Relaxed structures from a DFT study of the aqueous oxidation of the Si-Si bond of SiH(OH)-SiH2 in the ring SiH(OH)(SiH2)3 (a cluster model of amorphous silicon) by peracetic acid; 3 further explicit waters, multistep oxidation

They can include metastable forms and fragments. Learned potentials proposed many of the starting structures.

The reactants' complex (2 C, 18 H, 7 O and 4 Si atoms, singlet), relaxed in B3LYP-D4 in a continuum of water:
31
pbc="F F F"
O 1.789 -0.573 0.277
Si 0.774 -1.77 -0.299
Si -1.321 -1.101 -1.208
Si -2.425 -2.498 0.362
Si -0.338 -3.178 1.264
O 0.728 1.915 1.021
O -0.587 2.14 1.537
C -1.225 0.996 1.879
C -2.598 1.293 2.397
O -0.728 -0.102 1.757
O 2.457 1.861 -2.939
O 0.388 2.681 -1.417
O 3.906 0.382 -1.171
H 1.335 0.179 0.72
H 1.625 -2.531 -1.256
H -1.53 -1.524 -2.623
H -1.641 0.349 -1.12
H -3.336 -1.8 1.306
H -3.187 -3.609 -0.275
H -0.062 -4.628 1.045
H -0.122 -2.891 2.707
H 4.354 -0.38 -1.57
H -2.75 0.73 3.329
H -3.321 0.923 1.653
H -2.757 2.365 2.564
H 3.004 2.598 -3.249
H 3.045 1.332 -2.34
H 1.14 2.385 -1.999
H -0.401 2.245 -1.773
H 3.177 -0.004 -0.628
H 0.609 2.214 0.046

The products' complex (2 C, 18 H, 7 O and 4 Si atoms, singlet), relaxed in B3LYP-D4 in a continuum of water:
31
pbc="F F F"
O 1.116 -1.704 0.36
Si 1.408 -0.467 1.432
Si 3.335 0.73 0.83
Si 3.091 1.668 -1.314
Si 2.302 0.017 -2.793
O 0.917 -0.664 -2.152
O -3.144 -1.191 0.363
C -3.207 -0.162 1.182
C -4.327 0.79 0.884
O -2.397 0.011 2.096
O 0.161 0.626 1.416
O -1.292 -2.965 0.775
O -0.839 1.089 -1.175
H 1.064 -1.451 -0.598
H 1.474 -1.143 2.75
H 4.487 -0.214 0.818
H 3.612 1.786 1.842
H 2.102 2.779 -1.248
H 4.387 2.227 -1.788
H 2.028 0.576 -4.145
H 3.274 -1.095 -2.925
H 0.199 -0.019 -1.887
H -5.254 0.241 0.662
H -4.056 1.362 -0.019
H -4.476 1.484 1.719
H -0.5 1.077 -0.253
H -0.722 0.342 1.756
H -1.286 -3.309 1.682
H -0.392 -2.582 0.635
H -2.384 -1.831 0.587
H -0.68 1.991 -1.492

An intermediate (2 C, 18 H, 7 O and 4 Si atoms, singlet), relaxed in B3LYP-D4 in a continuum of water:
31
pbc="F F F"
O 0.267 -1.64 -0.817
Si -0.551 -1.105 0.605
Si -2.501 -2.682 0.512
Si -3.733 -1.093 1.741
Si -2.312 0.499 0.757
O 0.663 0.304 0.69
O 2.005 -0.131 1.085
C 2.994 0.281 0.295
C 4.33 -0.095 0.862
O 2.839 0.904 -0.747
O 0.982 0.186 -2.444
O 0.359 2.945 -0.131
O -0.691 2.086 -2.464
H -0.119 -2.432 -1.222
H -0.072 -1.668 1.902
H -2.434 -4.038 1.149
H -3.235 -2.889 -0.78
H -5.192 -0.922 1.497
H -3.516 -1.177 3.213
H -2.116 1.847 1.367
H -2.827 0.722 -0.629
H 0.245 0.921 -2.495
H 4.937 -0.545 0.063
H 4.828 0.831 1.191
H 4.24 -0.782 1.712
H 1.704 0.568 -1.859
H 0.629 -0.589 -1.866
H -0.241 3.361 0.506
H 0.535 2.046 0.232
H -0.413 2.507 -1.605
H -1.602 1.783 -2.32

A reactant or product on its own (8 H, 2 O and 4 Si atoms, singlet), relaxed in B3LYP-D4 in a continuum of water:
14
pbc="F F F"
O -2.13 -1.083 1.513
Si -1.384 0.287 0.96
O -1.456 0.372 -0.695
Si -0.326 0.211 -1.917
Si 1.696 -0.22 -0.769
Si 0.938 0.34 1.395
H -1.685 -1.939 1.406
H -2.213 1.385 1.5
H -0.767 -0.887 -2.814
H -0.301 1.476 -2.693
H 2.834 0.606 -1.249
H 2.065 -1.658 -0.856
H 1.364 -0.607 2.458
H 1.366 1.717 1.761
